Relaxed structures from a DFT study of gaseous Rh(OH); name: hydroxorhodium

They can include metastable forms and fragments. An ion may have rearranged or come apart. Learned potentials proposed many of the starting structures.

The neutral form of Rh(OH) (1 H, 1 O and 1 Rh atoms, triplet), relaxed in ωB97X-D3(BJ):
3
pbc="F F F"
Rh 0.394 -0.91 1.042
O -0.482 0.142 -0.291
H 0.087 0.768 -0.75

The cation of Rh(OH) (1 H, 1 O and 1 Rh atoms, charge +1, quartet), relaxed in ωB97X-D3(BJ):
3
pbc="F F F"
Rh 0.38 -0.914 1.046
O -0.441 0.128 -0.267
H 0.061 0.786 -0.779

The anion of Rh(OH) (1 H, 1 O and 1 Rh atoms, charge -1, doublet), relaxed in ωB97X-D3(BJ):
3
pbc="F F F"
Rh 0.429 -0.93 1.051
O -0.54 0.172 -0.325
H 0.111 0.758 -0.726
